Relaxed surfaces of ZnSnP2 (I-42d)

Miller indices refer to the conventional cell with roughly a = 5.6 Å, c = 11.3 Å. A slab's termination, or an adsorbate's site, needn't be the most stable one. Unless it was free, the lattice is the bulk crystal's, which may come from another functional.

A (110) slab with H added as an adsorbate (1 H, 8 P, 4 Sn and 4 Zn atoms, net moment 1 μB), relaxed in RPBE with the first 8 atoms held:
17
Lattice="7.0639 0 0 -2.3664 6.6557 0 0 0 20.5539" pbc="T T F"
P 2.279 5.783 5.727
P 0.038 2.529 5.792
Sn 6.813 0.08 6.415
Zn 2.158 3.529 6.421
Zn 1.327 6.583 7.834
P 3.556 2.359 7.945
Sn -1.106 3.264 7.958
P -0.992 5.827 8.132
P 2.467 5.837 9.922
P 0.033 2.369 10.111
Sn 2.462 3.261 10.122
Zn -2.307 6.609 10.072
Zn 5.63 3.39 11.685
P -1.041 5.71 11.937
Sn 1.367 6.648 12.121
P 3.526 2.569 12.348
H -1.654 6.191 13.132

A (110) slab with H added as an adsorbate (1 H, 8 P, 4 Sn and 4 Zn atoms, net moment 1 μB), relaxed in RPBE with the first 8 atoms held:
17
Lattice="7.0639 0 0 -2.3664 6.6557 0 0 0 20.5539" pbc="T T F"
P 2.279 5.783 5.727
P 0.038 2.529 5.792
Sn 6.813 0.08 6.415
Zn 2.158 3.529 6.421
Zn 1.327 6.583 7.834
P 3.556 2.359 7.945
Sn -1.106 3.264 7.958
P -0.992 5.827 8.132
P 2.473 5.869 9.938
Sn 2.388 3.318 10.008
P 0.025 2.348 10.118
Zn -2.218 6.526 10.213
Zn -1.224 3.681 11.648
P 3.797 2.378 11.962
Sn 1.153 6.407 12.129
P -1.318 5.869 12.357
H 3.031 2.88 13.058

A (110) slab with H added as an adsorbate (1 H, 8 P, 4 Sn and 4 Zn atoms, net moment 1 μB), relaxed in RPBE with the first 8 atoms held:
17
Lattice="7.0639 0 0 -2.3664 6.6557 0 0 0 20.5539" pbc="T T F"
P 2.279 5.783 5.727
P 0.038 2.529 5.792
Sn 6.813 0.08 6.415
Zn 2.158 3.529 6.421
Zn 1.327 6.583 7.834
P 3.556 2.359 7.945
Sn -1.106 3.264 7.958
P -0.992 5.827 8.132
P 2.479 5.825 9.882
P 0.041 2.36 10.103
Sn 2.473 3.26 10.127
Zn -2.299 6.58 10.111
Zn 5.63 3.349 11.688
P -1.054 5.662 11.912
Sn 1.286 6.651 12.001
P 3.523 2.525 12.34
H 2.123 6.021 13.393

A (110) slab (8 P, 4 Sn and 4 Zn atoms), relaxed in RPBE with the first 8 atoms held:
16
Lattice="7.0639 0 0 -2.3664 6.6557 0 0 0 20.5539" pbc="T T F"
P 2.279 5.783 5.727
P 0.038 2.529 5.792
Sn 6.813 0.08 6.415
Zn 2.158 3.529 6.421
Zn 1.327 6.583 7.834
P 3.556 2.359 7.945
Sn -1.106 3.264 7.958
P -0.992 5.827 8.132
P 2.539 5.826 9.924
P 0.022 2.356 10.107
Sn 2.425 3.262 10.096
Zn -2.204 6.579 10.22
Sn 3.275 0.079 11.636
Zn 5.688 3.523 11.635
P 3.567 2.525 12.264
P -1.253 5.778 12.326
